Relaxed surfaces of NiCu2SnIn5 (P4/mbm)

Miller indices refer to the conventional cell with roughly a = 6.5 Å, c = 16.2 Å. A slab's termination, or an adsorbate's site, needn't be the most stable one. Unless it was free, the lattice is the bulk crystal's, which may come from another functional.

A (110) slab (16 Cu, 40 In, 8 Ni and 8 Sn atoms), relaxed in r2SCAN with the first 30 atoms held:
72
Lattice="9.2124 0 0 0 16.2518 0 0 0 22.0512" pbc="T T F"
Ni 0 1.292 9.473
Ni 4.606 1.292 9.473
Cu 0 4.012 9.473
Cu 4.606 4.012 9.473
Cu 0 6.758 9.473
Cu 4.606 6.758 9.473
Cu 0 9.494 9.473
Cu 4.606 9.494 9.473
Cu 0 12.239 9.473
Cu 4.606 12.239 9.473
Ni 0 14.96 9.473
Ni 4.606 14.96 9.473
In 2.303 2.671 10.211
In 2.303 13.581 10.211
Sn 6.909 0 10.275
In 6.909 5.409 10.271
In 2.303 8.126 10.25
In 6.909 10.843 10.271
Sn 0.802 0 11.776
Sn 3.804 0 11.776
In 5.344 2.671 11.776
In 8.474 2.671 11.776
In 0.798 5.409 11.776
In 3.808 5.409 11.776
In 5.383 8.126 11.776
In 8.435 8.126 11.776
In 0.798 10.843 11.776
In 3.808 10.843 11.776
In 5.344 13.581 11.776
In 8.474 13.581 11.776
In 0.77 2.684 7.115
In 3.837 2.684 7.115
In 5.354 5.399 7.05
In 8.464 5.399 7.05
In 0.752 8.126 7.054
In 3.854 8.126 7.054
In 5.354 10.853 7.05
In 8.464 10.853 7.05
In 0.77 13.567 7.115
In 3.837 13.567 7.115
Sn 5.367 0 7.233
Sn 8.452 0 7.233
Sn 2.303 0 8.623
In 2.303 5.428 8.667
In 6.909 8.126 8.656
In 2.303 10.824 8.667
In 6.909 2.671 8.757
In 6.909 13.581 8.757
Sn 6.909 0 13.513
In 2.303 2.678 13.752
In 2.303 13.574 13.752
Ni 0.02 1.298 13.873
Ni 4.586 1.298 13.873
In 2.303 8.126 13.933
Ni 0.02 14.953 13.873
Ni 4.586 14.953 13.873
Cu 4.611 4.008 14.013
Cu 9.208 4.008 14.013
In 6.909 5.384 13.965
Cu 0.002 6.746 14.015
Cu 4.604 6.746 14.015
Cu 0.002 9.506 14.015
Cu 4.604 9.506 14.015
In 6.909 10.867 13.965
Cu 4.611 12.244 14.013
Cu 9.208 12.244 14.013
Sn 2.303 0 14.812
In 6.909 2.593 14.77
In 2.303 5.382 14.786
In 6.909 8.126 14.765
In 2.303 10.87 14.786
In 6.909 13.659 14.77

A (110) slab (16 Cu, 40 In, 8 Ni and 8 Sn atoms), relaxed in r2SCAN with the first 36 atoms held:
72
Lattice="9.2124 0 0 0 16.2518 0 0 0 22.0512" pbc="T T F"
In 5.354 5.399 5.8
In 8.464 5.399 5.8
In 0.752 8.126 5.804
In 3.854 8.126 5.804
In 5.354 10.853 5.8
In 8.464 10.853 5.8
In 0.77 2.684 5.865
In 3.837 2.684 5.865
In 0.77 13.567 5.865
In 3.837 13.567 5.865
Sn 5.367 0 5.983
Sn 8.452 0 5.983
Sn 2.303 0 7.373
In 2.303 5.428 7.417
In 6.909 8.126 7.406
In 2.303 10.824 7.417
In 6.909 2.671 7.507
In 6.909 13.581 7.507
Ni 0 1.292 8.223
Ni 4.606 1.292 8.223
Cu 0 4.012 8.223
Cu 4.606 4.012 8.223
Cu 0 6.758 8.223
Cu 4.606 6.758 8.223
Cu 0 9.494 8.223
Cu 4.606 9.494 8.223
Cu 0 12.239 8.223
Cu 4.606 12.239 8.223
Ni 0 14.96 8.223
Ni 4.606 14.96 8.223
Sn 6.909 0 9.025
In 2.303 2.671 8.961
In 6.909 5.409 9.021
In 2.303 8.126 9
In 6.909 10.843 9.021
In 2.303 13.581 8.961
Sn 0.822 0 10.409
Sn 3.784 0 10.409
In 5.342 2.717 10.465
In 8.477 2.717 10.465
In 0.811 5.453 10.515
In 3.795 5.453 10.515
In 5.417 8.126 10.531
In 8.401 8.126 10.531
In 0.811 10.799 10.515
In 3.795 10.799 10.515
In 5.342 13.534 10.465
In 8.477 13.534 10.465
Sn 6.909 0 12.161
In 2.303 2.686 12.371
In 2.303 13.566 12.371
Ni 0.024 1.293 12.523
Ni 4.583 1.293 12.523
Ni 0.024 14.959 12.523
Ni 4.583 14.959 12.523
Cu 4.611 4.007 12.726
Cu 9.208 4.007 12.726
In 6.909 5.387 12.712
In 6.909 10.865 12.712
Cu 4.611 12.244 12.726
Cu 9.208 12.244 12.726
Cu 0.004 6.751 12.769
Cu 4.603 6.751 12.769
In 2.303 8.126 12.811
Cu 0.004 9.5 12.769
Cu 4.603 9.5 12.769
Sn 2.303 0 13.431
In 6.909 2.575 13.448
In 6.909 13.677 13.448
In 2.303 5.349 13.523
In 6.909 8.126 13.533
In 2.303 10.903 13.523

A (110) slab (16 Cu, 40 In, 8 Ni and 8 Sn atoms), relaxed in r2SCAN with the first 36 atoms held:
72
Lattice="9.2124 0 0 0 16.2518 0 0 0 22.0512" pbc="T T F"
Sn 2.303 0 5.989
In 6.909 2.593 6.032
In 2.303 5.382 6.016
In 6.909 8.126 6.036
In 2.303 10.87 6.016
In 6.909 13.659 6.032
Cu 4.611 4.008 6.788
Cu 9.208 4.008 6.788
In 6.909 5.384 6.836
Cu 0.002 6.746 6.786
Cu 4.604 6.746 6.786
Cu 0.002 9.506 6.786
Cu 4.604 9.506 6.786
In 6.909 10.867 6.836
Cu 4.611 12.244 6.788
Cu 9.208 12.244 6.788
Ni 0.02 1.298 6.929
Ni 4.586 1.298 6.929
In 2.303 8.126 6.868
Ni 0.02 14.953 6.929
Ni 4.586 14.953 6.929
In 2.303 2.678 7.049
In 2.303 13.574 7.049
Sn 6.909 0 7.288
Sn 0.802 0 9.025
Sn 3.804 0 9.025
In 5.344 2.671 9.025
In 8.474 2.671 9.025
In 0.798 5.409 9.025
In 3.808 5.409 9.025
In 5.383 8.126 9.025
In 8.435 8.126 9.025
In 0.798 10.843 9.025
In 3.808 10.843 9.025
In 5.344 13.581 9.025
In 8.474 13.581 9.025
Sn 6.909 0 10.463
In 6.909 5.449 10.471
In 2.303 8.126 10.471
In 6.909 10.803 10.471
In 2.303 2.702 10.559
In 2.303 13.55 10.559
Ni 4.637 1.325 11.225
Ni 9.182 1.325 11.225
Ni 4.637 14.927 11.225
Ni 9.182 14.927 11.225
Cu 0 4.053 11.285
Cu 4.606 4.053 11.285
Cu 4.613 6.764 11.311
Cu 9.206 6.764 11.311
Cu 4.613 9.488 11.311
Cu 9.206 9.488 11.311
Cu 0 12.199 11.285
Cu 4.606 12.199 11.285
In 6.909 2.7 12.01
In 6.909 13.552 12.01
Sn 2.303 0 12.1
In 2.303 5.454 12.133
In 2.303 10.798 12.133
In 6.909 8.126 12.17
Sn 5.369 0 13.472
Sn 8.45 0 13.472
In 0.77 2.682 13.632
In 3.836 2.682 13.632
In 0.77 13.57 13.632
In 3.836 13.57 13.632
In 5.358 5.399 13.723
In 8.461 5.399 13.723
In 0.756 8.126 13.727
In 3.851 8.126 13.727
In 5.358 10.853 13.723
In 8.461 10.853 13.723

A (110) slab with CO2H added as an adsorbate (1 C, 16 Cu, 1 H, 40 In, 8 Ni, 2 O and 8 Sn atoms), relaxed in r2SCAN with the first 36 atoms held:
76
Lattice="9.2124 0 0 0 16.2518 0 0 0 22.0512" pbc="T T F"
In 5.354 5.399 5.8
In 8.464 5.399 5.8
In 0.752 8.126 5.804
In 3.854 8.126 5.804
In 5.354 10.853 5.8
In 8.464 10.853 5.8
In 0.77 2.684 5.865
In 3.837 2.684 5.865
In 0.77 13.567 5.865
In 3.837 13.567 5.865
Sn 5.367 0 5.983
Sn 8.452 0 5.983
Sn 2.303 0 7.373
In 2.303 5.428 7.417
In 6.909 8.126 7.406
In 2.303 10.824 7.417
In 6.909 2.671 7.507
In 6.909 13.581 7.507
Ni 0 1.292 8.223
Ni 4.606 1.292 8.223
Cu 0 4.012 8.223
Cu 4.606 4.012 8.223
Cu 0 6.758 8.223
Cu 4.606 6.758 8.223
Cu 0 9.494 8.223
Cu 4.606 9.494 8.223
Cu 0 12.239 8.223
Cu 4.606 12.239 8.223
Ni 0 14.96 8.223
Ni 4.606 14.96 8.223
Sn 6.909 0 9.025
In 2.303 2.671 8.961
In 6.909 5.409 9.021
In 2.303 8.126 9
In 6.909 10.843 9.021
In 2.303 13.581 8.961
In 8.474 2.717 10.408
In 8.443 13.514 10.405
In 5.283 2.687 10.451
In 0.829 5.435 10.481
In 3.788 5.445 10.48
In 5.426 8.13 10.507
In 8.419 8.129 10.513
In 0.835 10.813 10.481
In 3.793 10.801 10.49
In 5.264 13.571 10.46
Sn 0.821 16.25 10.497
Sn 3.755 0.016 10.553
Sn 6.912 0.009 12.067
In 6.914 5.411 12.357
Ni 9.099 1.376 12.549
In 6.894 10.817 12.467
Ni 9.081 14.862 12.54
Ni 4.703 14.876 12.626
Ni 4.728 1.387 12.689
Cu 0.044 3.961 12.681
Cu 4.576 3.998 12.701
Cu 0.027 6.742 12.739
Cu 4.588 6.759 12.732
Cu 0.021 9.493 12.743
Cu 4.58 9.477 12.74
Cu 0.011 12.245 12.674
Cu 4.555 12.261 12.717
In 2.266 13.904 12.691
In 2.303 2.282 12.796
In 2.3 8.115 12.964
In 6.943 2.674 13.411
In 2.307 5.257 13.394
In 2.296 10.968 13.409
In 6.931 13.578 13.391
In 6.915 8.099 13.495
C 4.324 0.608 14.337
O 4.232 15.614 14.458
Sn 0.535 16.23 14.499
O 4.146 1.318 15.473
H 3.976 0.676 16.187

A (110) slab with CO2H added as an adsorbate (1 C, 16 Cu, 1 H, 40 In, 8 Ni, 2 O and 8 Sn atoms), relaxed in r2SCAN with the first 36 atoms held:
76
Lattice="9.2124 0 0 0 16.2518 0 0 0 22.0512" pbc="T T F"
In 5.354 5.399 5.8
In 8.464 5.399 5.8
In 0.752 8.126 5.804
In 3.854 8.126 5.804
In 5.354 10.853 5.8
In 8.464 10.853 5.8
In 0.77 2.684 5.865
In 3.837 2.684 5.865
In 0.77 13.567 5.865
In 3.837 13.567 5.865
Sn 5.367 0 5.983
Sn 8.452 0 5.983
Sn 2.303 0 7.373
In 2.303 5.428 7.417
In 6.909 8.126 7.406
In 2.303 10.824 7.417
In 6.909 2.671 7.507
In 6.909 13.581 7.507
Ni 0 1.292 8.223
Ni 4.606 1.292 8.223
Cu 0 4.012 8.223
Cu 4.606 4.012 8.223
Cu 0 6.758 8.223
Cu 4.606 6.758 8.223
Cu 0 9.494 8.223
Cu 4.606 9.494 8.223
Cu 0 12.239 8.223
Cu 4.606 12.239 8.223
Ni 0 14.96 8.223
Ni 4.606 14.96 8.223
Sn 6.909 0 9.025
In 2.303 2.671 8.961
In 6.909 5.409 9.021
In 2.303 8.126 9
In 6.909 10.843 9.021
In 2.303 13.581 8.961
Sn 3.8 -0.001 10.387
Sn 0.803 0.073 10.443
In 5.336 2.724 10.443
In 5.389 13.524 10.425
In 8.519 13.558 10.449
In 8.446 2.696 10.524
In 0.813 5.441 10.496
In 3.791 5.463 10.5
In 5.436 8.118 10.508
In 8.404 8.107 10.519
In 0.821 10.782 10.494
In 3.789 10.788 10.493
Sn 6.932 0.035 12.139
In 2.319 2.688 12.229
In 2.323 13.53 12.213
In 6.928 10.841 12.412
Ni 4.596 1.27 12.516
Ni 4.652 14.92 12.479
Ni 0.06 14.964 12.517
Cu 0.006 4.008 12.706
Cu 4.565 4.057 12.709
In 6.931 5.367 12.688
Cu 0.024 9.492 12.749
Cu 4.611 9.498 12.742
Cu 0.021 12.232 12.703
Cu 4.628 12.237 12.687
Ni 0.05 1.304 12.8
Cu 0.016 6.748 12.76
Cu 4.62 6.747 12.751
In 2.319 8.117 12.785
In 6.953 13.637 13.383
Sn 2.432 16.208 13.353
In 2.287 5.338 13.524
In 6.919 8.142 13.494
In 2.321 10.908 13.519
In 6.652 2.594 13.576
C 9.054 1.577 14.661
O 8.021 1.972 15.264
O 0.886 1.323 15.487
H 0.59 1.521 16.394

A (110) slab with CO2H added as an adsorbate (1 C, 16 Cu, 1 H, 40 In, 8 Ni, 2 O and 8 Sn atoms), relaxed in r2SCAN with the first 36 atoms held:
76
Lattice="9.2124 0 0 0 16.2518 0 0 0 22.0512" pbc="T T F"
In 5.354 5.399 5.8
In 8.464 5.399 5.8
In 0.752 8.126 5.804
In 3.854 8.126 5.804
In 5.354 10.853 5.8
In 8.464 10.853 5.8
In 0.77 2.684 5.865
In 3.837 2.684 5.865
In 0.77 13.567 5.865
In 3.837 13.567 5.865
Sn 5.367 0 5.983
Sn 8.452 0 5.983
Sn 2.303 0 7.373
In 2.303 5.428 7.417
In 6.909 8.126 7.406
In 2.303 10.824 7.417
In 6.909 2.671 7.507
In 6.909 13.581 7.507
Ni 0 1.292 8.223
Ni 4.606 1.292 8.223
Cu 0 4.012 8.223
Cu 4.606 4.012 8.223
Cu 0 6.758 8.223
Cu 4.606 6.758 8.223
Cu 0 9.494 8.223
Cu 4.606 9.494 8.223
Cu 0 12.239 8.223
Cu 4.606 12.239 8.223
Ni 0 14.96 8.223
Ni 4.606 14.96 8.223
Sn 6.909 0 9.025
In 2.303 2.671 8.961
In 6.909 5.409 9.021
In 2.303 8.126 9
In 6.909 10.843 9.021
In 2.303 13.581 8.961
Sn 0.817 0.036 10.436
In 5.347 2.712 10.43
In 5.372 13.522 10.438
Sn 3.798 16.245 10.388
In 8.5 2.666 10.496
In 0.798 5.451 10.493
In 3.767 5.469 10.481
In 5.425 8.139 10.51
In 8.399 8.141 10.517
In 0.823 10.794 10.499
In 3.79 10.798 10.499
In 8.499 13.541 10.451
Sn 6.909 0.022 12.146
In 2.298 2.686 12.193
In 6.908 5.424 12.337
In 2.307 13.581 12.29
Ni 4.599 1.306 12.514
Ni 4.662 14.933 12.5
Ni 0.035 14.968 12.505
In 6.912 10.839 12.601
Cu 4.57 4.041 12.679
Cu 9.198 4.013 12.711
Cu 4.587 6.751 12.738
Cu 0.009 12.238 12.712
Cu 4.614 12.252 12.7
Ni 0.022 1.285 12.805
Cu 0.008 6.757 12.75
In 2.301 8.124 12.821
Cu 0.011 9.498 12.755
Cu 4.596 9.498 12.751
Sn 2.444 0.018 13.43
In 6.816 2.666 13.399
In 6.947 13.652 13.403
In 2.28 5.326 13.509
In 6.903 8.09 13.508
In 2.31 10.919 13.509
C 0.206 1.139 14.68
O 1.226 0.718 15.283
O 8.398 1.491 15.5
H 8.684 1.319 16.416

A (110) slab with CO2H added as an adsorbate (1 C, 16 Cu, 1 H, 40 In, 8 Ni, 2 O and 8 Sn atoms), relaxed in r2SCAN with the first 36 atoms held:
76
Lattice="9.2124 0 0 0 16.2518 0 0 0 22.0512" pbc="T T F"
In 5.354 5.399 5.8
In 8.464 5.399 5.8
In 0.752 8.126 5.804
In 3.854 8.126 5.804
In 5.354 10.853 5.8
In 8.464 10.853 5.8
In 0.77 2.684 5.865
In 3.837 2.684 5.865
In 0.77 13.567 5.865
In 3.837 13.567 5.865
Sn 5.367 0 5.983
Sn 8.452 0 5.983
Sn 2.303 0 7.373
In 2.303 5.428 7.417
In 6.909 8.126 7.406
In 2.303 10.824 7.417
In 6.909 2.671 7.507
In 6.909 13.581 7.507
Ni 0 1.292 8.223
Ni 4.606 1.292 8.223
Cu 0 4.012 8.223
Cu 4.606 4.012 8.223
Cu 0 6.758 8.223
Cu 4.606 6.758 8.223
Cu 0 9.494 8.223
Cu 4.606 9.494 8.223
Cu 0 12.239 8.223
Cu 4.606 12.239 8.223
Ni 0 14.96 8.223
Ni 4.606 14.96 8.223
Sn 6.909 0 9.025
In 2.303 2.671 8.961
In 6.909 5.409 9.021
In 2.303 8.126 9
In 6.909 10.843 9.021
In 2.303 13.581 8.961
Sn 0.823 0.004 10.395
Sn 3.783 0.005 10.395
In 5.34 13.531 10.449
In 8.478 13.531 10.449
In 5.327 2.726 10.454
In 8.492 2.725 10.453
In 0.824 5.474 10.503
In 3.782 5.475 10.503
In 5.419 8.125 10.545
In 8.401 8.125 10.543
In 0.804 10.772 10.512
In 3.804 10.77 10.511
Sn 6.909 0.027 12.153
In 2.303 2.715 12.329
In 2.304 13.582 12.274
In 6.91 5.423 12.385
Ni 0.03 1.299 12.511
Ni 4.576 1.3 12.512
Ni 0.015 14.976 12.506
Ni 4.591 14.975 12.506
Cu 0.013 4.034 12.714
Cu 4.593 4.035 12.714
In 6.91 10.825 12.743
Cu 4.615 12.248 12.706
Cu 9.204 12.25 12.706
Cu 0.053 6.75 12.783
Cu 4.553 6.749 12.785
Cu 0.026 9.455 12.796
Cu 4.58 9.455 12.797
Sn 2.303 0.01 13.423
In 6.909 2.65 13.414
In 2.303 10.934 13.444
In 6.909 13.664 13.405
In 2.303 8.102 13.485
In 6.909 8.067 13.547
In 2.301 5.28 13.709
O 2.3 7.933 15.743
O 2.296 5.677 15.906
C 2.297 6.847 16.373
H 2.295 6.922 17.473

A (110) slab with CO2H added as an adsorbate (1 C, 16 Cu, 1 H, 40 In, 8 Ni, 2 O and 8 Sn atoms), relaxed in r2SCAN with the first 36 atoms held:
76
Lattice="9.2124 0 0 0 16.2518 0 0 0 22.0512" pbc="T T F"
In 5.354 5.399 5.8
In 8.464 5.399 5.8
In 0.752 8.126 5.804
In 3.854 8.126 5.804
In 5.354 10.853 5.8
In 8.464 10.853 5.8
In 0.77 2.684 5.865
In 3.837 2.684 5.865
In 0.77 13.567 5.865
In 3.837 13.567 5.865
Sn 5.367 0 5.983
Sn 8.452 0 5.983
Sn 2.303 0 7.373
In 2.303 5.428 7.417
In 6.909 8.126 7.406
In 2.303 10.824 7.417
In 6.909 2.671 7.507
In 6.909 13.581 7.507
Ni 0 1.292 8.223
Ni 4.606 1.292 8.223
Cu 0 4.012 8.223
Cu 4.606 4.012 8.223
Cu 0 6.758 8.223
Cu 4.606 6.758 8.223
Cu 0 9.494 8.223
Cu 4.606 9.494 8.223
Cu 0 12.239 8.223
Cu 4.606 12.239 8.223
Ni 0 14.96 8.223
Ni 4.606 14.96 8.223
Sn 6.909 0 9.025
In 2.303 2.671 8.961
In 6.909 5.409 9.021
In 2.303 8.126 9
In 6.909 10.843 9.021
In 2.303 13.581 8.961
In 8.442 2.733 10.399
In 8.443 13.52 10.399
Sn 0.816 0 10.489
In 5.266 2.671 10.461
In 0.839 5.44 10.474
In 3.792 5.453 10.479
In 5.432 8.125 10.506
In 8.423 8.125 10.512
In 0.839 10.811 10.474
In 3.792 10.798 10.479
In 5.265 13.582 10.461
Sn 3.752 0.001 10.584
Sn 6.897 -0.001 12.093
In 6.906 5.442 12.385
In 6.906 10.81 12.374
Ni 9.08 1.387 12.529
Ni 9.08 14.865 12.529
Ni 4.706 1.371 12.65
In 2.271 2.337 12.679
Cu 0.031 4.008 12.66
Cu 4.571 4.013 12.686
Cu 0.032 6.752 12.74
Cu 4.588 6.771 12.733
Cu 0.032 9.5 12.739
Cu 4.587 9.48 12.733
Cu 0.031 12.244 12.66
Cu 4.57 12.238 12.686
In 2.271 13.915 12.678
Ni 4.706 14.881 12.65
In 2.305 8.126 12.962
In 6.951 2.698 13.377
In 2.311 5.273 13.406
In 2.311 10.979 13.406
In 6.951 13.552 13.377
In 6.921 8.128 13.506
Sn 0.551 0 14.466
O 4.294 1.126 14.574
O 4.294 15.126 14.574
C 4.193 0 15.125
H 3.996 0 16.207

A (110) slab with CO2H added as an adsorbate (1 C, 16 Cu, 1 H, 40 In, 8 Ni, 2 O and 8 Sn atoms), relaxed in r2SCAN with the first 36 atoms held:
76
Lattice="9.2124 0 0 0 16.2518 0 0 0 22.0512" pbc="T T F"
In 5.354 5.399 5.8
In 8.464 5.399 5.8
In 0.752 8.126 5.804
In 3.854 8.126 5.804
In 5.354 10.853 5.8
In 8.464 10.853 5.8
In 0.77 2.684 5.865
In 3.837 2.684 5.865
In 0.77 13.567 5.865
In 3.837 13.567 5.865
Sn 5.367 0 5.983
Sn 8.452 0 5.983
Sn 2.303 0 7.373
In 2.303 5.428 7.417
In 6.909 8.126 7.406
In 2.303 10.824 7.417
In 6.909 2.671 7.507
In 6.909 13.581 7.507
Ni 0 1.292 8.223
Ni 4.606 1.292 8.223
Cu 0 4.012 8.223
Cu 4.606 4.012 8.223
Cu 0 6.758 8.223
Cu 4.606 6.758 8.223
Cu 0 9.494 8.223
Cu 4.606 9.494 8.223
Cu 0 12.239 8.223
Cu 4.606 12.239 8.223
Ni 0 14.96 8.223
Ni 4.606 14.96 8.223
Sn 6.909 0 9.025
In 2.303 2.671 8.961
In 6.909 5.409 9.021
In 2.303 8.126 9
In 6.909 10.843 9.021
In 2.303 13.581 8.961
Sn 0.822 0.023 10.413
Sn 3.776 0.023 10.408
In 8.459 13.55 10.446
In 5.348 13.551 10.45
In 5.317 2.694 10.479
In 8.492 2.692 10.474
In 0.81 5.424 10.492
In 3.783 5.424 10.488
In 5.411 8.133 10.507
In 8.397 8.133 10.502
In 0.803 10.806 10.501
In 3.796 10.807 10.496
In 2.291 13.522 12.135
Sn 6.9 0.027 12.172
In 6.895 5.373 12.323
Ni 0.003 14.949 12.514
Ni 4.58 14.951 12.515
Ni 0.019 1.279 12.569
Ni 4.566 1.278 12.57
Cu 0.016 3.973 12.72
Cu 4.561 3.977 12.72
Cu 4.586 6.757 12.719
Cu 9.202 6.761 12.719
In 2.288 8.189 12.658
Cu 4.598 9.515 12.749
Cu 9.191 9.514 12.748
Cu 4.608 12.25 12.708
Cu 9.185 12.25 12.709
In 6.896 10.849 12.811
In 2.292 2.631 13.249
In 2.287 5.452 13.427
In 6.898 13.684 13.427
In 6.895 2.631 13.454
In 6.894 8.049 13.48
In 2.289 10.938 13.538
Sn 2.289 16.092 13.489
O 2.296 2.374 15.552
O 2.29 0.117 15.667
C 2.294 1.287 16.162
H 2.298 1.324 17.263

A (110) slab (16 Cu, 40 In, 8 Ni and 8 Sn atoms), relaxed in r2SCAN with the first 36 atoms held:
72
Lattice="9.2124 0 0 0 16.2518 0 0 0 22.0512" pbc="T T F"
In 5.354 5.399 5.8
In 8.464 5.399 5.8
In 0.752 8.126 5.804
In 3.854 8.126 5.804
In 5.354 10.853 5.8
In 8.464 10.853 5.8
In 0.77 2.684 5.865
In 3.837 2.684 5.865
In 0.77 13.567 5.865
In 3.837 13.567 5.865
Sn 5.367 0 5.983
Sn 8.452 0 5.983
Sn 2.303 0 7.373
In 2.303 5.428 7.417
In 6.909 8.126 7.406
In 2.303 10.824 7.417
In 6.909 2.671 7.507
In 6.909 13.581 7.507
Ni 0 1.292 8.223
Ni 4.606 1.292 8.223
Cu 0 4.012 8.223
Cu 4.606 4.012 8.223
Cu 0 6.758 8.223
Cu 4.606 6.758 8.223
Cu 0 9.494 8.223
Cu 4.606 9.494 8.223
Cu 0 12.239 8.223
Cu 4.606 12.239 8.223
Ni 0 14.96 8.223
Ni 4.606 14.96 8.223
Sn 6.909 0 9.025
In 2.303 2.671 8.961
In 6.909 5.409 9.021
In 2.303 8.126 9
In 6.909 10.843 9.021
In 2.303 13.581 8.961
In 5.342 2.707 10.446
In 8.477 2.707 10.446
Sn 0.822 16.246 10.401
Sn 3.783 16.246 10.401
In 0.821 5.458 10.495
In 3.786 5.458 10.495
In 5.421 8.14 10.517
In 8.397 8.14 10.517
In 0.816 10.802 10.505
In 3.79 10.803 10.506
In 5.351 13.533 10.454
In 8.468 13.533 10.454
Sn 6.909 0.014 12.155
In 2.303 2.685 12.287
In 2.303 13.566 12.288
In 6.909 5.405 12.376
Ni 0.024 1.291 12.514
Ni 4.582 1.29 12.514
Ni 0.018 14.967 12.516
Ni 4.588 14.968 12.516
Cu 0.005 4.008 12.7
Cu 4.602 4.007 12.7
Cu 0.011 6.746 12.748
Cu 4.596 6.747 12.747
In 6.909 10.842 12.683
Cu 4.61 12.248 12.716
Cu 9.209 12.248 12.715
In 2.303 8.128 12.786
Cu 0.007 9.5 12.759
Cu 4.6 9.499 12.759
Sn 2.303 0.001 13.432
In 6.909 2.632 13.419
In 6.909 13.663 13.423
In 2.304 5.339 13.521
In 6.91 8.08 13.512
In 2.303 10.913 13.521

A (213) slab with CO2H added as an adsorbate (1 C, 32 Cu, 1 H, 80 In, 16 Ni, 2 O and 16 Sn atoms), relaxed in r2SCAN with the first 72 atoms held:
148
Lattice="14.566 0 0 -2.9132 18.4527 0 0 0 23.3791" pbc="T T F"
Sn 14.337 1.372 6.164
In 4.413 4.161 6.189
In 8.95 7.256 6.2
Cu 3.081 8.517 6.249
In -1.237 10.495 6.204
Cu 13.174 5.491 6.302
In 0.611 7.478 6.303
Cu 7.481 11.601 6.29
In 3.135 13.576 6.284
In 7.313 16.697 6.303
In 10.762 4.335 6.431
In 5.045 10.469 6.352
In 9.415 13.623 6.433
Cu 11.842 14.859 6.384
In -0.709 16.731 6.436
Sn 6.527 1.323 6.493
Ni 8.882 2.429 6.487
In 5.445 7.332 6.453
In 9.868 10.461 6.488
Ni 1.62 18.018 6.499
In -0.359 13.616 6.594
Sn 11.187 1.278 6.659
In 0.957 4.389 6.672
In 11.94 7.771 6.703
In 1.804 10.808 6.697
In 6.176 13.89 6.738
In 7.484 4.574 6.826
In 3.947 16.801 6.759
In 10.398 17.044 6.878
Sn 2.854 1.486 6.978
Cu 7.399 9.26 7.226
Cu 2.954 6.218 7.275
Cu 11.761 12.463 7.323
Cu 1.594 15.564 7.386
Ni 8.781 0.162 7.542
Ni 13.098 3.258 7.466
Ni 2.912 3.859 8.51
Cu 7.3 6.911 8.462
Cu 11.701 10.072 8.504
Ni 13.087 0.917 8.611
Cu 1.504 13.154 8.565
Cu 5.855 16.266 8.671
In 13.073 5.564 8.895
In 2.97 8.61 8.85
In 7.306 11.713 8.883
Sn 8.786 2.529 8.969
Sn 5.378 2.646 8.977
In -0.39 8.849 9.001
In 11.691 14.824 8.976
In 1.412 17.897 8.992
In 4.919 5.696 9.091
In 9.278 8.876 9.144
In 3.981 11.908 9.05
In 8.325 15.025 9.126
In -1.941 18.134 9.107
Sn 0.492 2.698 9.174
In 9.734 5.78 9.179
In -0.902 11.95 9.208
In 3.458 15.017 9.296
In 7.841 18.122 9.261
In 5.818 9.082 9.447
In 10.16 12.19 9.533
Sn 11.601 2.984 9.641
In 1.469 6.005 9.553
Cu 11.732 7.73 9.634
Cu 1.535 10.769 9.644
In -0.021 15.264 9.608
Ni 2.904 1.6 9.709
Cu 5.887 13.886 9.696
In 4.359 18.392 9.685
Ni 7.324 4.579 9.77
Cu 10.245 16.98 9.765
Ni 7.228 2.332 11.095
Cu 1.412 8.37 11.113
Sn 2.983 3.931 11.229
Ni 11.67 5.316 11.16
In 7.28 6.952 11.181
Cu 5.761 11.454 11.168
Cu 10.112 14.586 11.235
In 13.093 0.907 11.333
In 11.671 10.101 11.274
In 1.497 13.156 11.342
Cu -0.08 17.638 11.255
In 5.821 16.282 11.435
In 3.814 7.241 11.616
In 8.19 10.346 11.589
In 4.84 1.122 11.681
Sn -0.472 4.201 11.711
In -2.016 13.415 11.678
In 9.637 1.227 11.793
In -0.974 7.224 11.778
In 3.323 10.331 11.771
In 7.667 13.444 11.837
In 2.369 16.48 11.755
Sn 9.189 4.276 11.896
In 10.226 7.46 11.877
In -0.043 10.522 11.892
In -2.529 16.512 11.885
In 1.482 1.362 11.969
Sn 5.78 4.365 11.988
In 4.355 13.643 11.988
In 8.677 16.761 12.019
Cu 5.794 9.089 12.208
Ni 1.47 5.989 12.257
Cu 10.147 12.214 12.316
Ni 11.653 3.069 12.365
Cu -0.05 15.284 12.379
Cu 4.35 18.446 12.402
Ni 5.796 6.718 13.314
Ni 1.522 3.648 13.454
Cu 10.055 9.804 13.489
Cu -0.105 12.885 13.546
Cu 11.583 0.702 13.608
Cu 4.239 16.125 13.685
Sn 11.714 5.441 13.898
In 7.076 2.352 14.005
In 1.265 8.313 13.989
In 7.688 8.578 14.126
In 5.482 11.463 14.111
In 13.577 2.552 14.229
Sn 3.375 5.6 14.196
In 9.874 14.573 14.151
In -0.323 17.567 14.156
In 12.006 11.758 14.287
Sn 8.058 5.619 14.403
Ni 10.032 7.369 14.371
In 12.363 8.644 14.422
In 2.236 11.741 14.41
In 1.785 14.901 14.403
In 6.197 18.031 14.419
Cu -0.192 10.495 14.485
In 6.604 14.888 14.512
Cu 1.324 1.388 14.557
In 3.775 2.49 14.564
Ni 5.701 4.517 14.598
In 4.357 8.62 14.592
In 8.517 11.81 14.603
Cu 4.174 13.757 14.577
Cu 8.555 16.836 14.62
In 11 17.895 14.57
In 10.142 2.776 14.704
Sn 0.248 5.531 14.728
In -1.656 14.85 14.697
In 2.674 18.166 14.668
C 5.345 3.972 16.367
O 4.519 3.08 16.684
O 5.976 4.577 17.388
H 5.633 4.182 18.21
